Relaxed structures from a DFT study of one NO molecule in organosilicate glass (SiCOH) with two methyl groups to three Si (modelled as Si27C18O45H54)

They can include metastable forms, forms that only their symmetry keeps from distorting, and reference structures, such as a clean host or a free molecule. Many lattices were held, and may come from another functional. Learned potentials proposed many of the starting structures, and made any amorphous part.

A cell of the film with one added NO (18 C, 54 H, 1 N, 46 O and 27 Si atoms, net moment 1 μB), relaxed in r2SCAN+rVV10:
146
Lattice="12.0639 -0.3809 0.3076 -0.384 12.4813 -0.1706 0.303 -0.1637 11.7878" pbc="T T T"
Si 1.315 9.11 -0.041
Si 3.935 2.148 0.302
C 0.218 3.587 0.273
O 8.987 8.715 0.406
H 4.836 10.91 0.36
Si 6.622 0.471 0.468
Si 7.463 4.99 0.537
H 6.568 10.543 0.482
O 5.418 1.554 0.588
O 11.459 11.841 0.585
C 5.783 11.244 0.793
O 2.84 1.127 0.931
O 2.35 8.329 0.939
O 0.139 9.763 0.89
H 0.71 2.955 1.018
O 8.207 3.599 0.968
O 3.771 3.553 1.102
O 8.239 6.266 1.139
O 5.979 4.963 1.178
Si 11.836 4.852 1.27
O 7.818 0.995 1.442
O 1.079 6.053 1.441
O 3.686 6.159 1.467
Si -0.143 11.244 1.488
Si 8.659 7.74 1.671
Si 4.508 4.811 1.787
Si 2.341 6.971 1.813
H 5.711 11.155 1.882
Si 8.243 2.406 2.062
O 1.237 11.776 2.143
H 11.001 7.429 2.347
Si 2.445 0.686 2.448
O 7.356 8.425 2.396
O 10.848 4.705 2.553
O 9.759 2.297 2.65
C 10.055 7.642 2.847
O 10.776 10.851 2.926
H 4.123 12.068 3.04
O 1.475 1.823 3.092
O 7.271 2.757 3.325
O 4.567 4.592 3.402
O 2.292 7.336 3.382
H 10.168 8.6 3.354
C 3.908 0.444 3.528
Si 10.401 3.512 3.534
H 4.549 1.333 3.553
H 9.883 6.868 3.598
O 5.739 6.884 3.793
Si 6.661 8.213 3.831
H 8.612 -0.055 4.078
O 5.683 9.467 4.162
H 8.104 10.703 4.261
Si 0.485 2.047 4.365
O 11.666 2.992 4.366
Si 10.424 11.467 4.398
H 3.556 0.245 4.545
O 9.225 4.043 4.535
Si 5.36 5.486 4.499
C 8.604 11.629 4.558
Si 7.69 3.484 4.729
Si 2.007 8.245 4.676
O 0.483 8.755 4.701
O 3.052 9.505 4.708
O 11.532 0.417 4.789
O 6.705 4.74 4.975
O 7.807 8.056 4.952
Si 4.56 9.618 5.339
O 11.051 10.492 5.531
H 4.848 12.035 5.488
H 8.317 11.84 5.593
H 2.146 3.126 5.803
O 11.83 5.529 5.783
O 4.448 5.746 5.809
C 1.422 2.313 5.925
O 2.328 7.34 6.002
H 6.622 1.766 6.1
Si 11.489 9.034 6.073
H 1.964 1.413 6.233
H 8.385 1.652 6.236
C 7.547 2.349 6.164
O 10.155 8.112 6.171
C 4.843 11.211 6.205
Si 8.545 8.052 6.395
O 4.728 8.338 6.363
N 11.091 5.009 6.518
Si 3.805 7.003 6.624
H 0.74 2.588 6.737
H 5.827 11.189 6.683
H 8.492 5.649 6.826
H 4.088 11.415 6.971
H 7.504 2.942 7.083
O 8.037 9.403 7.164
H 1.161 10.233 7.261
C 8.144 6.541 7.354
C 0.279 9.593 7.384
H 7.067 6.439 7.522
H 0.62 8.626 7.766
H 0.664 6.279 8.107
H 8.65 6.58 8.323
C 3.732 6.598 8.411
H 11.701 9.665 8.45
H 10.272 1.622 8.498
H 5.413 9.268 8.463
H 3.314 5.599 8.565
H 8.64 2.279 8.679
Si 7.768 9.964 8.662
O 8.357 11.49 8.691
H 12.119 -0.284 8.793
H 4.739 6.606 8.842
H 11.516 4.72 8.958
C 0.287 5.731 8.975
H 3.118 7.312 8.969
C 5.987 9.899 9.147
C 9.451 1.775 9.207
H 5.531 10.893 9.162
H 1.087 5.071 9.326
H 1.487 -0.09 9.515
C 0.45 0.256 9.495
H 0.46 1.335 9.689
O 8.587 9.028 9.709
H 4.128 1.229 9.766
H 4.651 2.916 9.857
H 1.922 10.447 9.858
Si 8.899 0.197 9.97
H 9.801 2.448 9.999
H 2.938 2.505 10.061
H 7.151 4.04 10.084
H 8.688 4.922 10.056
H 7.167 5.814 10.169
O 10.534 7.358 10.177
H 5.906 9.478 10.153
C 3.959 2.181 10.282
H 3.466 9.773 10.387
C 7.684 4.905 10.493
Si 11.817 6.469 10.638
O 10.896 9.939 10.591
O 7.464 0.371 10.717
O 0.963 7.852 10.739
Si 9.826 8.724 10.687
C 2.519 10.194 10.74
Si 11.083 11.53 10.907
O 9.991 -0.271 11.089
H 1.205 3.534 11.213
H 2.734 11.115 11.292
O 11.376 5.589 11.935
H 11.687 2.516 12.023

A cell of the film with one added NO (18 C, 54 H, 1 N, 46 O and 27 Si atoms, net moment 1 μB), relaxed in r2SCAN+rVV10:
146
Lattice="12.0639 -0.3809 0.3076 -0.384 12.4813 -0.1706 0.303 -0.1637 11.7878" pbc="T T T"
Si 1.3 9.105 -0.041
Si 3.929 2.138 0.306
C 0.25 3.609 0.27
O 9.002 8.68 0.411
H 4.82 10.89 0.362
Si 6.606 0.451 0.486
H 6.551 10.522 0.489
O 5.404 1.535 0.607
Si 7.443 4.973 0.551
O 11.435 11.828 0.592
C 5.766 11.221 0.802
O 2.824 1.113 0.913
O 2.333 8.32 0.938
O 0.123 9.753 0.895
H 0.723 2.977 1.028
O 8.169 3.574 0.98
O 3.759 3.531 1.123
O 5.953 4.966 1.181
O 8.228 6.243 1.158
Si 11.816 4.859 1.265
O 7.796 0.973 1.468
O 1.026 6.077 1.498
O 3.642 6.135 1.463
Si -0.16 11.233 1.493
Si 8.661 7.716 1.68
Si 4.485 4.803 1.794
Si 2.317 6.973 1.827
H 5.689 11.125 1.889
Si 8.218 2.389 2.083
O 1.22 11.775 2.142
Si 2.429 0.685 2.435
H 11.002 7.399 2.369
O 7.364 8.417 2.403
O 10.777 4.683 2.498
O 9.732 2.283 2.675
C 10.054 7.618 2.861
O 10.766 10.841 2.941
H 4.114 12.081 3.024
O 1.46 1.832 3.065
O 7.244 2.749 3.342
O 4.548 4.6 3.411
O 2.314 7.359 3.391
H 10.165 8.578 3.366
C 3.888 0.446 3.521
Si 10.373 3.522 3.532
H 4.521 1.341 3.561
H 9.871 6.846 3.612
O 5.716 6.899 3.789
Si 6.661 8.212 3.835
H 8.586 -0.124 4.13
O 5.7 9.479 4.17
Si 0.474 2.069 4.336
O 11.666 3.028 4.349
H 8.134 10.645 4.38
Si 10.437 11.481 4.408
H 3.533 0.228 4.534
O 9.206 4.034 4.549
Si 5.348 5.5 4.5
C 8.62 11.593 4.623
Si 7.668 3.49 4.739
Si 2.024 8.26 4.688
O 0.497 8.769 4.716
O 3.067 9.522 4.722
O 11.497 0.459 4.751
O 6.7 4.763 4.966
O 7.8 8.034 4.962
N 11.818 5.584 5.197
Si 4.578 9.631 5.348
O 11.14 10.56 5.546
H 4.856 12.049 5.501
H 8.365 11.836 5.66
H 2.154 3.126 5.766
O 4.447 5.755 5.819
C 1.421 2.321 5.893
O 2.341 7.358 6.017
H 6.523 1.86 6.144
O 10.162 8.2 6.146
Si 11.521 9.085 6.083
H 1.958 1.415 6.193
H 8.277 1.621 6.244
C 7.489 2.376 6.185
C 4.858 11.224 6.216
O 11.447 5.55 6.301
Si 8.561 8.047 6.393
O 4.745 8.347 6.367
Si 3.817 7.018 6.636
H 0.751 2.6 6.714
H 5.843 11.209 6.692
H 8.715 5.649 6.772
H 4.103 11.421 6.984
H 7.507 2.976 7.1
O 7.997 9.358 7.188
C 8.281 6.49 7.322
H 1.2 10.22 7.294
C 0.302 9.598 7.402
H 7.217 6.284 7.478
H 0.618 8.616 7.765
H 0.692 6.246 8.096
H 8.776 6.552 8.296
C 3.752 6.623 8.426
H 10.22 1.586 8.47
H 5.371 9.284 8.455
H 11.732 9.669 8.473
H 3.328 5.628 8.59
H 8.592 2.245 8.684
Si 7.737 9.929 8.683
O 8.32 11.457 8.703
H 12.111 -0.288 8.801
H 11.522 4.716 8.932
H 4.761 6.63 8.851
C 0.295 5.716 8.965
H 3.144 7.345 8.98
C 9.414 1.744 9.195
C 5.956 9.864 9.172
H 5.519 10.864 9.246
H 1.076 5.046 9.34
H 1.473 -0.092 9.531
C 0.436 0.25 9.506
H 0.442 1.329 9.703
O 8.565 9.003 9.73
H 4.157 1.248 9.758
H 4.682 2.932 9.882
H 1.91 10.451 9.867
Si 8.872 0.17 9.975
H 9.781 2.419 9.977
H 2.965 2.523 10.051
H 7.128 4.045 10.088
H 8.68 4.9 10.074
H 7.176 5.819 10.183
O 10.536 7.351 10.152
H 5.87 9.387 10.153
C 3.981 2.193 10.284
H 3.454 9.782 10.4
C 7.674 4.899 10.505
Si 11.819 6.463 10.617
O 10.881 9.928 10.589
O 7.445 0.354 10.735
O 0.957 7.853 10.728
Si 9.821 8.703 10.688
C 2.504 10.198 10.751
Si 11.065 11.518 10.911
O 9.971 -0.288 11.089
H 1.267 3.571 11.237
H 2.713 11.118 11.307
O 11.373 5.593 11.917
H 11.739 2.53 11.984

A cell of the film with one added NO (18 C, 54 H, 1 N, 46 O and 27 Si atoms, net moment 1 μB), relaxed in r2SCAN+rVV10:
146
Lattice="12.0639 -0.3809 0.3076 -0.384 12.4813 -0.1706 0.303 -0.1637 11.7878" pbc="T T T"
Si 1.319 8.957 -0.068
H 4.902 11.128 0.172
Si 6.702 0.683 0.34
O 5.443 1.701 0.261
H 10.921 2.5 0.319
C 11.895 2.995 0.337
H 6.625 10.733 0.313
Si 3.944 2.309 0.363
H 0.52 2.721 0.575
C 5.849 11.444 0.619
Si 7.474 5.107 0.69
O 8.891 8.995 0.672
O 11.647 11.846 0.697
O 2.922 1.155 0.887
O 2.275 8.037 0.868
O 0.278 9.734 0.923
O 1.249 5.609 0.997
Si 11.802 4.659 1.114
O 8.144 6.5 1.141
O 8.372 3.818 1.156
O 7.757 1.224 1.456
O 3.922 3.446 1.522
O 6.061 4.975 1.46
Si 0.076 11.21 1.554
O 3.732 6.067 1.719
Si 2.24 6.663 1.71
H 5.753 11.353 1.705
Si 8.589 7.895 1.842
Si 4.613 4.775 2.103
O 1.494 11.726 2.149
Si 8.301 2.549 2.162
Si 2.591 0.705 2.423
H 10.925 7.375 2.352
O 11.097 4.617 2.581
O 9.807 2.311 2.745
O 7.325 8.512 2.688
C 10.035 7.631 2.93
O 11.045 10.803 3.036
O 1.522 1.756 3.069
H 4.835 1.399 3.174
O 1.746 6.92 3.226
H 4.233 12.123 3.162
C 4.123 0.612 3.443
O 7.357 2.882 3.448
H 10.262 8.542 3.486
Si 10.541 3.504 3.602
H 9.855 6.824 3.646
O 4.708 4.609 3.716
H 8.894 0.001 4.073
H 8.293 10.741 4.093
O 5.864 6.886 4.155
Si 6.71 8.265 4.156
Si 0.629 1.983 4.413
O 3.076 8.914 4.37
H 3.893 0.751 4.502
O 11.732 2.891 4.482
Si 1.877 7.825 4.546
Si 10.609 11.386 4.495
C 8.79 11.619 4.516
O 9.386 4.144 4.566
O 5.68 9.461 4.553
Si 5.519 5.461 4.826
O 0.475 8.565 4.791
Si 7.889 3.524 4.857
O 11.769 0.298 4.977
O 7.915 8.162 5.215
O 6.88 4.718 5.276
Si 4.268 9.42 5.371
H 8.414 11.762 5.533
O 11.098 10.333 5.626
H 2.936 11.45 5.622
H 2.348 3.177 5.668
O 2.26 6.9 5.839
C 1.676 2.339 5.884
H 4.643 11.807 5.925
H 7.202 1.466 6.002
O 4.605 5.674 6.141
C 3.852 11.069 6.085
H 2.279 1.472 6.176
H 8.928 1.762 6.228
C 7.948 2.247 6.183
Si 11.574 8.898 6.196
N 4.848 2.516 6.428
O 10.275 7.94 6.396
Si 8.678 8.106 6.644
O 4.378 8.29 6.563
H 1.051 2.617 6.74
Si 3.63 6.838 6.737
H 7.736 2.695 7.157
H 8.372 5.755 7.247
H 3.678 10.983 7.162
H 1.228 10.262 7.318
O 8.431 9.548 7.356
O 4.918 2.834 7.547
C 0.433 9.521 7.464
C 8.082 6.716 7.682
H 6.991 6.719 7.784
H 0.899 8.591 7.804
H 5.866 11.236 8.008
H 12.013 6.125 8.276
C 3.314 6.47 8.504
H 5.632 9.558 8.517
H 0.235 0.037 8.585
H 9.104 2.457 8.623
H 2.961 5.442 8.625
H 11.85 9.501 8.577
H 8.524 6.792 8.68
Si 7.973 10.269 8.728
H 10.765 1.863 8.761
C 6.151 10.492 8.758
O 8.746 11.711 8.771
H 10.895 4.939 8.948
H 0.562 5.182 8.972
H 2.575 7.141 8.951
H 4.247 6.566 9.072
C 11.804 5.515 9.159
C 9.827 2.01 9.306
H 1.265 12.101 9.399
C 0.685 0.136 9.579
H 5.8 10.847 9.729
H 0.884 1.197 9.764
H 3.56 2.049 9.79
H 2.161 10.172 9.774
Si 9.22 0.436 10.038
O 8.434 9.348 9.998
H 10.013 2.725 10.115
H 4.458 3.53 10.145
H 8.518 4.957 10.144
H 6.898 5.645 10.293
H 7.129 3.882 10.377
C 3.709 2.834 10.537
O 10.261 7.484 10.454
H 3.616 9.452 10.473
O 7.74 0.623 10.678
H 2.771 3.383 10.662
C 7.558 4.852 10.658
Si 11.557 6.52 10.681
O 0.784 7.83 10.71
C 2.663 9.935 10.717
O 10.864 10.026 10.746
H 0.487 3.299 10.784
Si 9.688 8.925 10.928
Si 11.243 11.589 11.028
O 10.246 -0.028 11.223
H 2.879 10.873 11.241
O 11.28 5.539 11.956

A cell of the film with one added NO (18 C, 54 H, 1 N, 46 O and 27 Si atoms, net moment 1 μB), relaxed in r2SCAN+rVV10:
146
Lattice="12.0639 -0.3809 0.3076 -0.384 12.4813 -0.1706 0.303 -0.1637 11.7878" pbc="T T T"
C -0.063 3.375 0.055
Si 4.008 2.11 0.339
H 11.035 2.491 0.265
O -0.364 12.179 0.263
H 4.988 10.978 0.442
Si 6.767 0.539 0.529
H 6.719 10.592 0.524
O 5.512 1.561 0.603
Si 7.593 5.037 0.649
O 8.92 8.871 0.577
H 0.58 2.738 0.673
O 2.355 8.107 0.697
C 5.951 11.303 0.849
O 1.267 5.694 0.923
O 0.29 9.722 0.931
O 2.926 1.088 0.988
Si 11.847 4.675 1.094
O 6.056 4.899 1.13
O 3.849 3.504 1.161
O 8.392 3.721 1.192
O 8.173 6.401 1.272
O 7.918 1.101 1.538
O 3.778 6.109 1.524
Si 0.031 11.215 1.511
Si 2.305 6.747 1.562
Si 4.614 4.764 1.812
Si 8.613 7.862 1.821
H 5.895 11.221 1.94
Si 8.384 2.469 2.218
O 1.384 11.744 2.231
H 10.945 7.387 2.373
Si 2.55 0.686 2.518
O 11.145 4.649 2.565
O 7.337 8.549 2.589
O 9.905 2.319 2.787
C 10.05 7.674 2.929
O 10.903 10.866 2.902
O 1.534 1.804 3.135
O 1.836 7.071 3.069
H 4.762 1.389 3.285
H 4.209 12.111 3.254
O 4.743 4.579 3.429
H 10.271 8.616 3.428
O 7.426 2.794 3.495
C 4.069 0.582 3.554
Si 10.588 3.56 3.615
H 9.867 6.908 3.687
O 5.695 6.966 3.91
H 8.727 -0.032 4.024
Si 6.614 8.301 4.004
H 8.184 10.718 4.145
O 2.978 9.122 4.322
Si 0.578 2.012 4.438
Si 1.841 7.957 4.405
O 5.619 9.543 4.356
Si 10.508 11.445 4.379
O 11.781 2.997 4.532
O 9.4 4.201 4.538
C 8.686 11.627 4.488
H 3.837 0.706 4.613
Si 5.448 5.507 4.558
O 0.389 8.603 4.631
O 11.618 0.383 4.844
Si 7.881 3.636 4.823
O 6.867 4.885 5.003
O 7.741 8.118 5.136
Si 4.261 9.497 5.263
O 11.081 10.414 5.494
H 8.371 11.814 5.52
O 2.221 6.999 5.668
H 3.061 11.567 5.743
H 2.314 2.975 5.878
O 4.505 5.652 5.873
C 1.552 2.196 5.991
Si 11.499 8.951 6.04
H 4.787 11.779 6.087
O 10.163 8.047 6.218
C 3.949 11.081 6.154
H 2.05 1.264 6.276
C 7.798 2.591 6.328
O 4.431 8.272 6.345
H 8.605 1.854 6.372
H 6.842 2.056 6.357
Si 3.611 6.862 6.516
Si 8.569 8.101 6.527
H 0.894 2.486 6.817
H 8.487 5.728 7.048
H 7.849 3.226 7.218
H 1.198 10.196 7.192
H 3.759 10.871 7.211
C 0.349 9.514 7.321
O 8.236 9.506 7.285
C 8.144 6.639 7.547
H 7.067 6.542 7.725
H 0.741 8.552 7.664
H 0.089 6.396 7.939
C 3.236 6.629 8.292
H 11.778 9.534 8.424
H 5.66 11.189 8.411
H 2.908 5.616 8.535
H 8.659 6.711 8.508
H 5.521 9.427 8.548
H 10.519 1.721 8.642
H 2.433 7.316 8.581
Si 7.861 10.158 8.716
H 12.095 -0.377 8.779
H 8.882 2.378 8.762
O 8.59 11.621 8.774
H 11.009 4.847 8.906
H 4.106 6.872 8.906
C 6.042 10.309 8.936
H 0.66 5.1 9.002
C 11.909 5.429 9.138
H 1.148 12.148 9.176
C 9.678 1.888 9.323
N 5.433 4.716 9.306
C 0.543 0.122 9.434
H 0.689 1.193 9.613
H 4.823 2.338 9.737
H 1.949 10.312 9.722
O 8.447 9.213 9.91
H 3.695 1.002 9.995
H 5.798 10.421 9.995
Si 9.109 0.311 10.074
H 10.007 2.573 10.112
H 3.113 2.668 10.088
H 7.592 3.974 10.181
H 7.583 5.757 10.168
C 3.959 2.015 10.321
O 4.878 4.929 10.309
H 9.101 4.88 10.326
O 10.284 7.391 10.339
H 3.464 9.586 10.267
C 8.046 4.873 10.61
Si 11.596 6.469 10.627
C 2.532 10.048 10.608
O 0.768 7.841 10.67
O 10.875 9.937 10.673
O 7.663 0.472 10.8
H 0.695 3.283 10.848
Si 9.708 8.821 10.835
Si 11.217 11.512 10.944
O 10.187 -0.167 11.206
H 2.782 10.967 11.15
Si 1.601 8.844 11.643
O 11.289 5.506 11.91

A cell of the film (18 C, 54 H, 45 O and 27 Si atoms), relaxed in r2SCAN+rVV10:
144
Lattice="12.0639 -0.3809 0.3076 -0.384 12.4813 -0.1706 0.303 -0.1637 11.7878" pbc="T T T"
H 4.924 11.111 0.215
Si 6.737 0.657 0.323
O 5.476 1.673 0.276
Si 3.966 2.257 0.305
H 10.909 2.494 0.282
C 11.883 2.984 0.345
H 6.65 10.701 0.278
H 0.485 2.701 0.601
O 8.879 8.969 0.62
C 5.894 11.418 0.618
O 11.636 11.813 0.642
Si 7.488 5.074 0.664
O 2.942 1.103 0.825
O 2.263 8.028 0.844
O 0.25 9.704 0.893
O 1.226 5.601 0.996
Si 11.78 4.644 1.133
O 8.094 6.492 1.126
O 8.403 3.815 1.175
O 7.809 1.208 1.417
O 3.884 3.422 1.436
O 6.05 4.902 1.381
Si 0.06 11.188 1.511
O 3.734 6.042 1.618
Si 2.246 6.648 1.674
H 5.847 11.326 1.708
Si 8.554 7.894 1.805
Si 4.595 4.741 2.016
O 1.487 11.694 2.094
Si 8.335 2.523 2.153
H 10.883 7.364 2.34
Si 2.605 0.662 2.364
O 11.089 4.597 2.609
O 7.295 8.546 2.632
O 9.838 2.277 2.737
C 9.989 7.629 2.908
O 1.555 1.73 3.014
O 11.034 10.804 2.999
H 4.86 1.328 3.109
H 4.237 12.058 3.109
O 1.811 6.897 3.208
C 4.137 0.552 3.384
O 7.382 2.831 3.439
H 10.214 8.543 3.459
Si 10.562 3.455 3.62
O 4.686 4.599 3.635
H 9.798 6.828 3.628
O 5.738 6.947 4.028
H 8.936 0.038 4.1
Si 6.64 8.293 4.08
H 8.295 10.789 4.175
H 3.905 0.7 4.442
Si 0.696 1.953 4.382
O 3.02 8.954 4.379
O 11.778 2.848 4.468
Si 1.871 7.807 4.528
O 5.633 9.507 4.489
Si 10.646 11.377 4.476
O 9.409 4.046 4.617
C 8.835 11.664 4.552
Si 5.497 5.504 4.707
Si 7.857 3.549 4.833
O 0.43 8.474 4.753
O 11.857 0.256 4.968
O 6.921 4.847 5.078
O 7.817 8.124 5.163
Si 4.245 9.439 5.348
H 2.472 3.13 5.595
O 11.117 10.29 5.58
H 2.941 11.48 5.633
H 8.507 11.838 5.581
C 1.776 2.316 5.828
O 2.276 6.891 5.819
H 4.648 11.797 5.989
H 2.357 1.443 6.139
H 6.703 1.862 6.142
O 4.629 5.667 6.062
Si 11.534 8.834 6.145
C 3.839 11.071 6.106
H 8.453 1.66 6.316
C 7.651 2.4 6.252
O 10.201 7.918 6.309
O 4.401 8.283 6.511
Si 8.607 8.073 6.579
H 1.165 2.629 6.683
Si 3.662 6.826 6.688
H 7.607 2.958 7.192
H 8.361 5.721 7.192
H 3.636 10.952 7.175
O 8.357 9.512 7.298
H 1.203 10.131 7.285
C 0.375 9.426 7.427
C 8.045 6.674 7.625
H 6.954 6.649 7.728
H 0.797 8.481 7.784
H 5.804 11.213 8.068
H 12.032 6.025 8.291
H 0.244 -0.022 8.525
H 9.097 2.388 8.528
C 3.366 6.451 8.457
H 11.797 9.442 8.526
H 5.59 9.514 8.515
H 2.987 5.431 8.577
H 8.488 6.765 8.62
H 10.752 1.775 8.656
Si 7.936 10.22 8.688
O 8.709 11.661 8.721
C 6.114 10.44 8.777
H 2.645 7.137 8.912
H 10.912 4.845 8.971
H 0.574 5.11 9.025
H 4.304 6.524 9.019
C 9.823 1.946 9.211
C 11.812 5.433 9.184
H 1.271 12.067 9.353
C 0.686 0.091 9.522
H 0.871 1.156 9.698
H 3.756 1.906 9.695
H 2.124 10.143 9.739
H 5.793 10.753 9.772
O 8.433 9.29 9.937
Si 9.21 0.392 9.978
H 10.03 2.675 10.002
H 4.524 3.456 10.077
H 8.594 4.925 10.132
H 6.952 5.564 10.238
H 7.233 3.811 10.347
C 3.796 2.717 10.43
O 10.255 7.435 10.419
H 3.582 9.421 10.429
H 2.815 3.2 10.465
O 7.743 0.597 10.646
C 7.627 4.796 10.626
Si 11.545 6.472 10.68
O 0.772 7.788 10.693
C 2.633 9.908 10.678
O 10.859 9.983 10.694
H 0.517 3.3 10.808
Si 9.683 8.882 10.877
Si 11.24 11.547 10.97
O 10.245 -0.068 11.156
H 2.856 10.847 11.197
Si 1.6 8.769 11.692
O 11.251 5.524 11.977
